Relaxed point defects in LaSiSbO6 (P-6c2)

Each is one defect in a periodic cell, named by the atoms that it adds and removes. Nearby atoms may have rearranged, and its site needn't be the most stable one. Unless it was free, the lattice is the bulk crystal's, which may come from another functional.

One O vacancy (La8O47Sb8Si8, charge +2), loosely relaxed in r2SCAN:
71
Lattice="10.012 0 0 5.006 8.6707 0 0 0 10.4672" pbc="T T T"
Sb 2.602 1.384 0.026
Sb 5.001 5.769 0.003
Si 12.594 7.283 0.022
Si 7.48 7.177 0.054
O 11.468 2.707 0.991
O 6.514 2.838 1
O 4.374 4.212 1.034
O 11.651 6.052 1.04
O 4.234 1.686 1.061
O 9.166 1.908 1.06
O 6.644 5.985 1.076
O 13.994 7.081 1.082
O 6.926 8.535 1.087
O 11.934 8.597 1.06
O 8.959 6.937 1.158
La 10.007 0.018 2.645
La 2.528 4.322 2.624
La 7.397 4.342 2.711
La 10.025 8.665 2.668
O 9.407 4.243 4.119
O 4.13 1.679 4.195
O 9.136 1.704 4.155
O 11.461 2.749 4.162
O 6.427 2.754 4.168
O 4.37 4.226 4.168
O 6.636 6.007 4.192
O 11.667 6.032 4.178
O 8.949 7.105 4.199
O 13.97 7.118 4.206
O 6.849 8.536 4.202
O 11.884 8.571 4.186
Sb 2.464 1.433 5.231
Sb 7.498 1.456 5.226
Si 4.969 2.889 5.227
Si 9.998 2.898 5.205
Sb 4.971 5.78 5.233
Sb 10.006 5.785 5.223
Si 7.495 7.213 5.247
Si 12.49 7.235 5.236
O 8.518 2.808 6.228
O 5.842 1.717 6.269
O 10.81 1.685 6.258
O 3.508 2.757 6.279
O 5.574 4.22 6.276
O 10.626 4.224 6.27
O 8.344 6.003 6.277
O 13.336 6.026 6.295
O 6.04 7.049 6.295
O 11.026 7.109 6.273
O 8.08 8.558 6.301
O 13.098 8.574 6.289
La 4.987 0.075 7.781
La 2.54 4.327 7.825
La 7.462 4.318 7.809
La 4.995 8.603 7.79
O 0.975 1.591 9.326
O 8.632 2.693 9.335
O 5.884 1.712 9.398
O 3.559 2.717 9.41
O 5.597 4.238 9.386
O 13.358 6.048 9.429
O 6.067 7.088 9.45
O 11.121 7.198 9.363
O 8.353 5.939 9.485
O 8.24 8.462 9.516
O 13.241 8.594 9.488
O 10.526 4.217 9.685
Si 10.114 2.658 10.284
Si 5.026 2.908 10.446
Sb 10.075 5.974 10.372
Sb 7.514 1.483 10.457

One O vacancy (La8O47Sb8Si8, charge +1, atomic moments summing to 0.7 μB), loosely relaxed in r2SCAN:
71
Lattice="10.012 0 0 5.006 8.6707 0 0 0 10.4672" pbc="T T T"
Sb 5.017 5.809 0.011
Si 7.519 7.231 0.028
Si 12.521 7.234 0.035
Sb 10.006 5.772 0.135
O 11.435 2.772 0.93
O 9.169 1.879 1
O 6.508 2.826 1.003
O 14.013 7.148 1.046
O 6.872 8.597 1.044
O 4.188 1.737 1.067
O 4.408 4.25 1.056
O 6.665 6.037 1.082
O 11.742 6.036 1.131
O 8.95 7.165 1.112
O 11.93 8.602 1.08
La 5.014 0.026 2.648
La 10.01 0.03 2.631
La 2.542 4.287 2.625
La 7.425 4.338 2.679
O 9.411 4.231 4.11
O 4.119 1.698 4.194
O 9.111 1.694 4.151
O 6.424 2.75 4.175
O 11.445 2.706 4.152
O 4.384 4.233 4.186
O 6.675 5.991 4.203
O 11.711 5.999 4.197
O 8.987 7.094 4.192
O 14.004 7.117 4.21
O 6.879 8.525 4.201
O 11.885 8.546 4.196
Sb 2.471 1.425 5.249
Sb 7.477 1.447 5.236
Si 4.966 2.885 5.249
Si 9.987 2.872 5.199
Sb 5.007 5.777 5.242
Sb 10.033 5.765 5.211
Si 7.534 7.214 5.244
Si 12.52 7.224 5.238
O 8.511 2.802 6.226
O 10.633 4.192 6.243
O 10.796 1.647 6.251
O 5.814 1.677 6.276
O 3.493 2.778 6.278
O 5.603 4.211 6.288
O 8.383 6.009 6.276
O 13.384 6.047 6.311
O 6.078 7.051 6.299
O 11.062 7.061 6.29
O 8.133 8.553 6.294
O 13.101 8.571 6.291
La 7.506 4.372 7.842
La 12.513 4.371 7.849
La 4.97 8.573 7.802
La 10.041 8.624 7.863
O 0.94 1.568 9.3
O 8.583 2.682 9.304
O 5.839 1.708 9.415
O 3.543 2.785 9.421
O 5.62 4.259 9.407
O 13.364 6.036 9.44
O 6.07 7.108 9.433
O 13.109 8.561 9.424
O 10.546 4.169 9.471
O 8.354 6 9.493
O 11.031 7.048 9.51
O 8.196 8.539 9.451
Si 10.091 2.683 10.211
Sb 7.493 1.462 10.445
Sb 2.573 1.43 10.464
Si 5.017 2.937 10.452

One Si vacancy (La8O48Sb8Si7, charge -4), loosely relaxed in r2SCAN:
71
Lattice="10.012 0 0 5.006 8.6707 0 0 0 10.4672" pbc="T T T"
Sb 2.443 1.479 0.006
Si 5.005 2.862 0.001
Sb 5.007 5.78 0.001
Si 7.536 7.239 -0.001
O 4.205 1.637 1.017
O 6.459 2.803 1.002
O 6.666 6.014 1.05
O 11.716 6.01 0.999
O 13.985 7.099 1.049
O 8.999 7.153 1.015
O 6.862 8.523 1.004
O 11.833 8.548 1.014
O 4.383 4.227 1.052
O 8.877 1.612 1.367
O 1.674 2.534 1.387
O 9.478 4.511 1.371
La 5.007 0.001 2.529
La 10.012 0.109 2.529
La 7.605 4.29 2.528
La 12.429 4.276 2.527
O 4.168 1.683 4.189
O 9.179 1.686 4.213
O 6.468 2.749 4.186
O 11.48 2.773 4.217
O 4.367 4.221 4.195
O 9.39 4.223 4.212
O 6.68 6.008 4.196
O 11.664 6.036 4.183
O 8.978 7.103 4.187
O 13.989 7.116 4.194
O 6.906 8.563 4.186
O 11.894 8.561 4.186
Sb 2.509 1.445 5.235
Sb 7.51 1.446 5.235
Si 5.008 2.899 5.235
Si 10.015 2.894 5.235
Sb 5.008 5.782 5.232
Sb 10.015 5.788 5.235
Si 7.506 7.224 5.235
Si 12.524 7.225 5.233
O 5.851 1.685 6.282
O 10.853 1.686 6.257
O 3.549 2.749 6.286
O 8.55 2.774 6.253
O 5.647 4.223 6.274
O 10.643 4.223 6.254
O 8.366 6.036 6.284
O 13.35 6.009 6.272
O 6.04 7.114 6.273
O 11.052 7.106 6.279
O 8.136 8.56 6.284
O 13.125 8.564 6.282
La 10.02 0.108 7.939
La 7.6 4.279 7.939
La 12.419 4.293 7.941
La 10.015 8.669 7.939
O 1.133 1.612 9.102
O 8.335 2.545 9.09
O 10.549 4.512 9.088
O 5.628 4.226 9.415
O 13.363 6.018 9.414
O 6.041 7.097 9.415
O 11.03 7.156 9.449
O 5.806 1.638 9.45
O 3.55 2.805 9.468
O 8.312 6.012 9.462
O 8.192 8.55 9.452
O 13.166 8.528 9.461
Sb 7.568 1.48 10.462
Sb 10.014 5.71 10.462
Si 12.491 7.241 10.465

One Si vacancy (La8O48Sb8Si7, charge -3, atomic moments summing to 0.9 μB), loosely relaxed in r2SCAN:
71
Lattice="10.012 0 0 5.006 8.6707 0 0 0 10.4672" pbc="T T T"
Sb 2.452 1.478 0.016
Si 5.005 2.87 0.004
Sb 5.005 5.778 0.001
Si 7.521 7.23 0
O 4.198 1.643 1.027
O 6.46 2.799 1.006
O 11.712 6.01 0.997
O 8.996 7.141 1.018
O 13.985 7.097 1.049
O 6.862 8.524 1.008
O 11.84 8.55 1.013
O 4.384 4.226 1.055
O 6.666 6.012 1.051
O 8.885 1.633 1.361
O 1.651 2.541 1.382
O 9.49 4.499 1.361
La 10.01 0.094 2.544
La 12.446 4.299 2.55
La 5.02 0.004 2.561
La 7.575 4.284 2.551
O 4.167 1.682 4.189
O 9.18 1.686 4.212
O 6.468 2.749 4.183
O 11.482 2.775 4.215
O 4.372 4.221 4.193
O 9.387 4.224 4.209
O 6.679 6.009 4.194
O 11.665 6.038 4.181
O 8.979 7.104 4.184
O 13.988 7.114 4.193
O 6.904 8.562 4.183
O 11.896 8.564 4.186
Sb 2.506 1.444 5.234
Sb 7.513 1.448 5.235
Si 5.008 2.897 5.234
Si 10.016 2.895 5.235
Sb 5.007 5.782 5.231
Sb 10.015 5.787 5.233
Si 7.507 7.225 5.233
Si 12.524 7.225 5.233
O 5.853 1.685 6.281
O 10.851 1.685 6.259
O 3.55 2.747 6.286
O 8.549 2.777 6.254
O 5.643 4.222 6.272
O 10.645 4.225 6.256
O 8.365 6.036 6.284
O 13.351 6.011 6.273
O 6.041 7.112 6.272
O 11.051 7.106 6.279
O 8.135 8.561 6.283
O 13.125 8.563 6.284
La 5.01 0.009 7.906
La 10.007 0.085 7.918
La 7.581 4.29 7.92
La 12.454 4.292 7.915
O 1.132 1.628 9.111
O 8.351 2.552 9.099
O 10.542 4.487 9.1
O 5.625 4.224 9.416
O 13.363 6.018 9.412
O 6.041 7.095 9.416
O 11.034 7.144 9.439
O 5.809 1.639 9.452
O 3.547 2.802 9.472
O 8.316 6.012 9.462
O 13.164 8.531 9.458
O 8.182 8.552 9.454
Sb 7.564 1.48 10.462
Sb 10.018 5.722 10.457
Si 12.502 7.236 10.463

One Sb vacancy (La8O48Sb7Si8, charge -5), loosely relaxed in r2SCAN:
71
Lattice="10.012 0 0 5.006 8.6707 0 0 0 10.4672" pbc="T T T"
Sb 7.519 1.482 0
Sb 5.034 5.753 0.005
Sb 9.973 5.772 0.002
Si 12.515 7.225 0.003
O 9.167 1.691 1.036
O 4.392 4.218 1.041
O 11.654 6.028 1.043
O 8.969 7.103 1.03
O 13.981 7.079 1.045
O 11.906 8.568 1.04
O 4.314 1.695 1.115
O 6.544 2.799 1.054
O 11.388 2.883 1.118
O 9.318 4.273 1.059
O 6.663 5.939 1.058
O 6.823 8.427 1.116
La 0.158 0.039 2.459
La 4.894 0.116 2.461
La 2.455 4.177 2.458
La 7.506 4.333 2.559
O 4.155 1.698 4.188
O 9.165 1.7 4.19
O 11.467 2.747 4.188
O 6.479 2.752 4.19
O 4.4 4.215 4.188
O 9.391 4.232 4.19
O 6.654 6.014 4.19
O 11.686 5.998 4.193
O 8.96 7.083 4.187
O 13.989 7.119 4.194
O 6.903 8.556 4.187
O 11.868 8.553 4.194
Sb 2.502 1.443 5.224
Sb 7.509 1.415 5.238
Si 5.018 2.895 5.232
Si 9.998 2.896 5.232
Sb 4.981 5.792 5.237
Sb 10.035 5.792 5.236
Si 7.508 7.209 5.23
Si 12.514 7.223 5.24
O 5.846 1.698 6.278
O 10.865 1.696 6.266
O 3.545 2.746 6.266
O 8.538 2.754 6.28
O 5.626 4.23 6.28
O 10.618 4.213 6.278
O 8.36 6.016 6.279
O 13.342 5.995 6.283
O 6.057 7.089 6.277
O 11.036 7.121 6.282
O 8.116 8.559 6.264
O 13.164 8.554 6.283
La 7.508 4.336 7.911
La 0.139 0.123 8.011
La 4.829 0.052 8.012
La 2.542 4.157 8.011
O 10.727 1.735 9.32
O 3.647 2.856 9.328
O 8.143 8.429 9.315
O 5.877 1.689 9.42
O 8.486 2.811 9.419
O 10.618 4.246 9.425
O 5.701 4.256 9.417
O 8.345 5.948 9.412
O 13.357 6.008 9.439
O 6.03 7.074 9.426
O 11.042 7.103 9.435
O 13.148 8.562 9.435
Si 4.871 2.799 10.462
Si 10.158 2.817 10.457
Si 7.496 7.396 10.457

One Sb vacancy (La8O48Sb7Si8, charge -4, atomic moments summing to 0.9 μB), loosely relaxed in r2SCAN:
71
Lattice="10.012 0 0 5.006 8.6707 0 0 0 10.4672" pbc="T T T"
Sb 5.023 5.756 0.005
Sb 9.98 5.775 0.001
Si 12.512 7.224 0.004
Si 7.489 7.367 0.013
O 9.17 1.684 1.027
O 6.54 2.803 1.043
O 4.395 4.222 1.046
O 9.34 4.247 1.047
O 11.654 6.023 1.045
O 8.966 7.086 1.046
O 13.977 7.081 1.049
O 11.904 8.567 1.043
O 4.313 1.705 1.114
O 11.39 2.865 1.088
O 6.656 5.962 1.066
O 6.842 8.448 1.114
La 0.132 0.039 2.476
La 4.897 0.111 2.466
La 2.482 4.199 2.477
La 7.504 4.332 2.57
O 4.155 1.696 4.189
O 9.164 1.699 4.182
O 11.469 2.747 4.182
O 6.477 2.754 4.19
O 4.396 4.218 4.188
O 9.392 4.233 4.185
O 6.655 6.012 4.196
O 11.688 5.997 4.192
O 8.962 7.087 4.189
O 13.989 7.119 4.194
O 6.898 8.553 4.19
O 11.867 8.552 4.191
Sb 2.501 1.442 5.225
Sb 7.509 1.416 5.234
Si 5.015 2.894 5.232
Si 10 2.896 5.227
Sb 4.98 5.792 5.24
Sb 10.033 5.792 5.236
Si 7.508 7.21 5.235
Si 12.514 7.223 5.24
O 5.848 1.695 6.279
O 10.861 1.694 6.263
O 3.544 2.746 6.268
O 8.538 2.759 6.273
O 5.625 4.227 6.28
O 10.624 4.213 6.276
O 8.36 6.015 6.282
O 13.339 5.994 6.286
O 6.055 7.088 6.284
O 11.036 7.123 6.282
O 8.116 8.559 6.274
O 13.162 8.555 6.283
La 7.504 4.333 7.899
La 0.117 0.105 7.996
La 4.867 0.065 7.989
La 2.539 4.163 8.007
O 10.752 1.737 9.321
O 3.656 2.841 9.335
O 8.128 8.439 9.349
O 5.882 1.687 9.415
O 8.5 2.794 9.405
O 5.693 4.249 9.424
O 10.607 4.252 9.408
O 8.336 5.982 9.418
O 13.351 6.006 9.439
O 6.023 7.078 9.432
O 11.037 7.109 9.434
O 13.145 8.557 9.432
Si 10.134 2.821 10.437
Sb 7.518 1.473 10.465
Si 4.892 2.809 10.466

One interstitial O atom (La8O49Sb8Si8, charge -2), loosely relaxed in r2SCAN:
73
Lattice="10.012 0 0 5.006 8.6707 0 0 0 10.4672" pbc="T T T"
Sb 7.64 1.456 0.002
Sb 9.969 5.879 0.008
Si 12.519 7.243 0.079
Sb 2.519 1.356 0.221
O 6.297 8.36 0.413
O 4.468 1.532 0.84
O 6.593 2.828 0.947
O 11.547 2.996 0.942
O 6.635 5.918 0.915
O 9.303 1.759 1.026
O 4.4 4.109 1.021
O 9.364 4.289 1.005
O 8.794 7.14 0.991
O 11.572 6.114 1.134
O 13.969 6.964 1.097
O 11.995 8.621 1.094
O 2.515 0.864 2.15
La 0.26 0.007 2.542
La 4.876 0.03 2.584
La 2.522 4.349 2.613
La 7.515 4.34 2.596
O 9.236 1.682 4.201
O 6.52 2.746 4.189
O 11.525 2.794 4.242
O 4.41 4.194 4.2
O 9.423 4.238 4.193
O 6.661 6.004 4.213
O 11.683 6.017 4.228
O 8.951 7.092 4.237
O 13.997 7.089 4.216
O 11.893 8.545 4.244
O 4.226 1.654 4.261
O 6.818 8.511 4.365
Sb 7.573 1.416 5.239
Sb 2.532 1.431 5.251
Si 5.06 2.87 5.255
Si 10.043 2.899 5.256
Sb 4.991 5.772 5.261
Sb 10.029 5.792 5.268
Si 7.499 7.199 5.313
Si 12.54 7.226 5.275
O 5.925 1.7 6.305
O 10.904 1.715 6.328
O 3.593 2.725 6.317
O 8.572 2.774 6.275
O 5.654 4.21 6.277
O 10.644 4.233 6.308
O 8.359 5.99 6.312
O 13.345 5.969 6.312
O 6.052 7.04 6.343
O 11.054 7.116 6.322
O 8.141 8.547 6.349
O 13.21 8.549 6.322
La 5.004 0.066 7.895
La 2.497 4.191 7.933
La 7.479 4.31 7.878
La 0.163 0.031 7.991
O 6.03 6.713 9.109
O 6.064 1.712 9.295
O 5.531 4.147 9.329
O 8.389 6.031 9.322
O 11.005 1.857 9.382
O 3.575 2.604 9.423
O 8.644 2.76 9.373
O 10.606 4.372 9.378
O 8.075 8.542 9.373
O 13.234 5.949 9.485
O 11.038 7.234 9.51
O 13.273 8.513 9.492
Si 7.379 7.157 10.258
Si 5.074 2.805 10.364
Si 10.101 2.987 10.409
Sb 4.938 5.682 10.422

One interstitial O atom (La8O49Sb8Si8, charge -1, atomic moments summing to 0.9 μB), loosely relaxed in r2SCAN:
73
Lattice="10.012 0 0 5.006 8.6707 0 0 0 10.4672" pbc="T T T"
Si 12.534 7.248 0.046
Sb 2.561 1.403 0.164
O 6.46 8.352 0.669
O 4.428 1.61 0.905
O 6.595 2.838 0.944
O 6.68 5.89 0.93
O 9.285 1.737 1.034
O 11.568 2.946 0.961
O 4.406 4.151 1.015
O 9.407 4.26 1.007
O 8.867 7.094 1.019
O 11.618 6.102 1.105
O 13.989 7.017 1.083
O 11.988 8.618 1.072
O 2.491 0.749 2.106
La 0.097 0.006 2.619
La 7.532 4.339 2.596
La 12.533 4.373 2.617
La 9.976 8.657 2.583
O 4.174 1.644 4.208
O 9.195 1.704 4.187
O 6.482 2.74 4.17
O 11.502 2.769 4.207
O 4.384 4.193 4.194
O 9.417 4.245 4.189
O 6.659 5.991 4.223
O 11.667 6.031 4.211
O 8.941 7.111 4.236
O 13.989 7.074 4.211
O 11.91 8.549 4.207
O 6.767 8.5 4.372
Sb 2.505 1.42 5.246
Sb 7.538 1.432 5.227
Si 5.023 2.859 5.23
Si 10.03 2.912 5.241
Sb 4.992 5.754 5.26
Sb 10.017 5.802 5.262
Si 7.484 7.195 5.312
Si 12.527 7.226 5.259
O 5.88 1.673 6.274
O 10.873 1.725 6.309
O 3.566 2.719 6.288
O 8.552 2.774 6.268
O 5.628 4.186 6.277
O 10.643 4.239 6.293
O 8.357 5.996 6.315
O 13.339 5.985 6.3
O 11.05 7.126 6.305
O 13.186 8.558 6.295
O 6.039 7.011 6.363
O 8.112 8.548 6.352
La 0.086 0.032 7.896
La 4.993 0.055 7.889
La 2.53 4.239 7.894
La 7.496 4.303 7.858
O 6.037 6.903 9.249
O 6.033 1.724 9.31
O 5.565 4.2 9.331
O 8.4 6.02 9.339
O 10.988 1.76 9.422
O 3.597 2.641 9.402
O 8.661 2.75 9.368
O 10.651 4.314 9.379
O 13.286 5.979 9.464
O 11.053 7.199 9.481
O 8.12 8.541 9.451
O 13.251 8.532 9.464
Si 7.458 7.138 10.335
Si 5.086 2.851 10.376
Si 10.108 2.945 10.422
Sb 4.971 5.723 10.439
Sb 7.628 1.464 10.455
Sb 10.011 5.834 10.46

One interstitial La atom (La9O48Sb8Si8, charge +3), loosely relaxed in r2SCAN:
73
Lattice="10.012 0 0 5.006 8.6707 0 0 0 10.4672" pbc="T T T"
O 6.839 5.872 0.866
O 9.049 7.342 0.85
O 6.677 8.524 0.866
O 4.02 1.629 1.013
O 11.419 2.83 1.024
O 4.401 4.15 1.027
O 9.424 4.419 1.014
O 11.754 6.088 1.026
O 4.119 7.006 1.025
O 9.028 1.958 1.093
O 6.349 2.517 1.091
O 12.207 8.589 1.092
La 9.435 0.105 2.594
La 5.401 0.499 2.595
La 7.754 3.785 2.591
La 2.521 4.364 2.593
La 7.534 7.244 2.594
O 9.028 1.958 4.105
O 6.35 2.522 4.106
O 12.207 8.59 4.107
O 4.021 1.638 4.177
O 11.419 2.831 4.171
O 4.404 4.159 4.17
O 9.426 4.418 4.18
O 11.765 6.085 4.176
O 4.124 7.017 4.182
O 6.844 5.883 4.343
O 9.062 7.34 4.328
O 6.675 8.528 4.321
Sb 2.371 1.497 5.239
Si 4.931 2.801 5.229
Si 9.98 3.048 5.229
Sb 5.063 5.658 5.247
Sb 10.131 5.916 5.247
Si 12.671 7.224 5.232
Sb 7.526 1.466 5.341
Si 7.519 7.24 5.525
O 10.723 1.778 6.244
O 8.478 2.914 6.25
O 5.657 4.079 6.247
O 11.2 7.219 6.248
O 5.797 1.568 6.251
O 3.497 2.739 6.272
O 10.642 4.319 6.277
O 13.438 6.012 6.278
O 13.308 8.59 6.254
O 8.547 6.186 6.411
O 6.091 6.892 6.414
O 7.928 8.659 6.404
La 0.124 -0.001 7.84
La 2.52 4.355 7.836
La 7.491 4.456 7.838
La 9.949 8.616 7.833
O 8.543 6.184 9.249
O 7.919 8.662 9.247
O 6.09 6.887 9.258
O 5.799 1.566 9.411
O 10.72 1.779 9.418
O 3.498 2.736 9.387
O 8.477 2.911 9.414
O 5.657 4.077 9.417
O 10.641 4.317 9.385
O 13.436 6.006 9.394
O 11.2 7.218 9.415
O 13.311 8.585 9.417
Si 7.522 7.246 10.139
Sb 7.527 1.463 10.324
Sb 2.369 1.498 10.42
Si 4.931 2.798 10.432
Si 9.979 3.048 10.433
Sb 5.064 5.652 10.423
Sb 10.128 5.914 10.412
Si 12.67 7.219 10.437

One interstitial Si atom (La8O48Sb8Si9, charge +4), loosely relaxed in r2SCAN:
73
Lattice="10.012 0 0 5.006 8.6707 0 0 0 10.4672" pbc="T T T"
Si 4.985 0.003 0.007
Sb 7.542 1.483 0.012
Si 9.99 2.891 0.013
Sb 9.998 5.713 0.028
Sb 4.986 5.783 0.01
Si 7.445 7.194 0.012
Si 12.543 7.202 0.026
O 6.878 8.552 0.944
O 4.257 1.38 0.955
O 6.43 2.769 0.951
O 11.662 6.032 0.979
O 9.165 7.369 0.974
O 11.531 8.621 0.983
O 9.145 1.689 1.082
O 11.46 2.751 1.067
O 4.373 4.195 1.066
O 9.376 4.223 1.095
O 6.659 6.052 1.082
O 13.934 7.102 1.086
La 7.445 4.301 2.685
La 12.491 4.359 2.687
La 5.05 8.666 2.687
La 4.957 0.043 3.036
O 6.418 2.692 4.137
O 6.961 8.576 4.144
O 9.138 1.659 4.199
O 4.064 1.808 4.174
O 11.411 2.77 4.187
O 9.329 4.197 4.209
O 4.396 4.273 4.174
O 6.67 6.04 4.196
O 11.659 6.012 4.198
O 8.969 7.038 4.223
O 13.974 7.137 4.227
O 11.886 8.529 4.257
Sb 2.434 1.49 5.242
Sb 7.501 1.456 5.246
Si 9.964 2.867 5.247
Si 4.974 2.95 5.222
Sb 10.005 5.708 5.249
Sb 5.015 5.808 5.239
Si 7.497 7.229 5.24
Si 12.527 7.192 5.27
O 5.818 1.742 6.247
O 10.798 1.653 6.281
O 3.516 2.777 6.292
O 8.506 2.763 6.295
O 5.638 4.238 6.26
O 10.605 4.173 6.3
O 13.395 6.036 6.313
O 8.382 6.079 6.334
O 11.088 6.958 6.324
O 6.052 7.124 6.279
O 8.085 8.594 6.256
O 13.017 8.57 6.362
La 10.032 8.635 7.45
La 2.506 4.333 7.798
La 7.51 4.391 7.801
La 14.934 8.646 7.798
O 10.823 1.68 9.399
O 8.524 2.772 9.417
O 5.588 4.202 9.397
O 10.616 4.226 9.419
O 13.321 6.06 9.416
O 6.062 7.092 9.403
O 5.712 1.367 9.505
O 3.528 2.767 9.504
O 8.334 6.025 9.539
O 10.825 7.355 9.531
O 8.457 8.612 9.5
O 13.11 8.552 9.54
Sb 2.425 1.477 10.449
Si 4.979 2.95 10.462

One interstitial Si atom (La8O48Sb8Si9, charge +3, atomic moments summing to 0.9 μB), loosely relaxed in r2SCAN:
73
Lattice="10.012 0 0 5.006 8.6707 0 0 0 10.4672" pbc="T T T"
Si 4.987 0.004 0.009
Sb 7.543 1.482 0.013
Si 9.991 2.891 0.01
Sb 9.995 5.717 0.025
Sb 4.985 5.783 0.013
Si 7.47 7.213 0.007
Si 12.517 7.215 0.027
O 4.259 1.364 0.957
O 6.44 2.743 0.973
O 11.63 6.04 1.002
O 9.18 7.378 0.975
O 6.895 8.572 0.969
O 11.517 8.629 0.982
O 9.153 1.688 1.077
O 11.456 2.759 1.065
O 4.338 4.072 1.096
O 9.369 4.218 1.084
O 6.792 6.085 1.111
O 13.838 7.191 1.125
La 7.437 4.318 2.661
La 12.507 4.365 2.662
La 5.038 8.647 2.66
La 4.96 0.037 3.027
O 6.421 2.699 4.146
O 6.954 8.574 4.148
O 9.146 1.659 4.2
O 4.072 1.795 4.18
O 11.42 2.776 4.189
O 9.33 4.198 4.205
O 4.39 4.267 4.181
O 6.664 6.037 4.198
O 11.655 6.02 4.197
O 8.964 7.038 4.219
O 13.973 7.129 4.226
O 11.893 8.537 4.249
Sb 2.435 1.487 5.242
Sb 7.507 1.46 5.247
Si 4.976 2.945 5.226
Si 9.969 2.872 5.245
Sb 10.002 5.709 5.247
Sb 5.01 5.805 5.241
Si 7.492 7.225 5.239
Si 12.526 7.196 5.266
O 5.826 1.74 6.253
O 10.799 1.653 6.281
O 3.52 2.769 6.294
O 8.51 2.771 6.293
O 5.632 4.238 6.264
O 10.614 4.178 6.298
O 13.387 6.034 6.309
O 8.376 6.074 6.327
O 11.08 6.973 6.314
O 6.047 7.121 6.278
O 8.083 8.589 6.258
O 13.027 8.569 6.353
La 10.027 8.641 7.459
La 2.517 4.34 7.826
La 7.489 4.391 7.828
La 14.945 8.633 7.826
O 10.821 1.685 9.402
O 8.527 2.773 9.417
O 5.619 4.078 9.365
O 10.617 4.223 9.421
O 13.197 6.084 9.392
O 6.154 7.186 9.37
O 5.71 1.35 9.507
O 3.522 2.737 9.484
O 8.362 6.038 9.51
O 10.812 7.365 9.529
O 8.469 8.618 9.504
O 13.091 8.568 9.519
Sb 2.425 1.477 10.455
Si 4.98 2.92 10.463

One interstitial Sb atom (La8O48Sb9Si8, charge +5), loosely relaxed in r2SCAN:
73
Lattice="10.012 0 0 5.006 8.6707 0 0 0 10.4672" pbc="T T T"
Sb 2.484 1.329 0.03
Sb 7.617 1.487 0.031
Si 10.105 2.888 0.002
Sb 4.915 5.86 0.026
Si 7.463 7.145 0
O 6.901 0.004 1.053
O 9.231 1.731 1.076
O 1.556 2.687 1.055
O 9.658 4.245 1.099
O 6.556 5.976 1.05
O 11.522 6.238 1.094
O 8.861 6.853 1.097
O 13.907 7.133 1.073
O 6.9 8.479 1.076
O 4.309 1.64 1.195
O 6.439 2.911 1.196
O 4.275 4.118 1.186
Sb 5.005 2.892 2.615
La 11.929 4.449 2.614
La 7.894 4.786 2.61
La 10.206 8.11 2.611
La 5.007 8.669 2.609
O 4.311 1.643 4.043
O 6.435 2.912 4.044
O 4.271 4.122 4.036
O 9.658 4.245 4.135
O 11.519 6.241 4.138
O 8.86 6.853 4.136
O 6.899 0.005 4.182
O 9.231 1.73 4.158
O 1.556 2.687 4.18
O 6.554 5.978 4.178
O 13.906 7.136 4.158
O 6.9 8.48 4.156
Sb 2.485 1.329 5.205
Sb 7.617 1.485 5.205
Si 10.105 2.888 5.233
Sb 4.912 5.858 5.201
Si 7.461 7.146 5.232
Si 12.468 7.309 5.234
Si 5.007 2.891 5.394
Sb 10.012 5.78 5.365
O 3.571 2.597 6.247
O 8.576 2.874 6.192
O 5.465 4.283 6.246
O 13.247 5.994 6.194
O 8.212 8.476 6.195
O 10.883 1.668 6.275
O 5.98 1.799 6.25
O 10.724 4.214 6.298
O 8.298 5.944 6.295
O 6.014 7.083 6.273
O 11.01 7.18 6.298
O 13.133 8.593 6.278
La 5.027 0.064 7.857
La 2.55 4.295 7.854
La 7.446 4.318 7.856
La 15.011 8.669 7.857
O 10.883 1.667 9.427
O 10.725 4.214 9.403
O 5.465 4.284 9.45
O 8.302 5.946 9.402
O 6.018 7.085 9.424
O 11.01 7.18 9.403
O 13.131 8.595 9.423
O 5.977 1.8 9.456
O 3.569 2.596 9.454
O 8.576 2.874 9.51
O 13.25 5.997 9.501
O 8.214 8.478 9.508
Si 5.003 2.897 10.307
Sb 10.014 5.78 10.336
Si 12.469 7.309 10.465

One interstitial Sb atom (La8O48Sb9Si8, charge +4, atomic moments summing to 0.9 μB), loosely relaxed in r2SCAN:
73
Lattice="10.012 0 0 5.006 8.6707 0 0 0 10.4672" pbc="T T T"
Sb 2.509 1.329 0.015
Sb 7.604 1.51 0.015
Sb 4.902 5.836 0.015
O 6.898 0.013 1.045
O 1.564 2.683 1.048
O 6.55 5.97 1.045
O 4.302 1.61 1.071
O 9.229 1.728 1.066
O 6.471 2.924 1.072
O 4.248 4.143 1.069
O 9.655 4.24 1.102
O 11.527 6.239 1.097
O 8.859 6.858 1.1
O 13.911 7.134 1.064
O 6.898 8.482 1.067
Sb 5.006 2.893 2.614
La 11.955 4.439 2.611
La 7.874 4.766 2.612
La 10.198 8.14 2.612
La 5.008 8.67 2.61
O 9.657 4.24 4.131
O 11.526 6.24 4.135
O 8.858 6.858 4.133
O 6.897 0.014 4.189
O 4.304 1.61 4.164
O 9.23 1.727 4.167
O 1.564 2.683 4.186
O 6.47 2.924 4.164
O 4.245 4.144 4.16
O 6.548 5.972 4.186
O 13.911 7.136 4.169
O 6.898 8.483 4.165
Sb 2.51 1.329 5.219
Sb 7.604 1.51 5.218
Si 10.115 2.879 5.235
Sb 4.9 5.835 5.216
Si 7.449 7.141 5.235
Si 12.471 7.322 5.237
Si 5.005 2.892 5.442
Sb 10.013 5.779 5.355
O 8.608 2.865 6.217
O 13.241 6.027 6.22
O 8.189 8.454 6.22
O 10.895 1.662 6.278
O 5.988 1.804 6.317
O 3.569 2.586 6.315
O 10.741 4.219 6.287
O 5.456 4.289 6.315
O 8.296 5.928 6.286
O 6.005 7.074 6.277
O 10.997 7.19 6.288
O 13.13 8.607 6.281
La 5.008 0.072 7.858
La 2.565 4.306 7.856
La 7.448 4.299 7.857
La 15.013 8.67 7.856
O 10.894 1.662 9.423
O 5.987 1.804 9.386
O 3.568 2.586 9.386
O 10.741 4.219 9.413
O 5.456 4.289 9.383
O 8.299 5.93 9.413
O 6.007 7.075 9.422
O 10.998 7.189 9.412
O 13.129 8.607 9.42
O 8.608 2.864 9.484
O 13.243 6.028 9.479
O 8.188 8.455 9.482
Si 5.003 2.894 10.258
Sb 10.013 5.779 10.346
Si 10.114 2.879 10.465
Si 7.45 7.14 10.464
Si 12.471 7.322 10.463
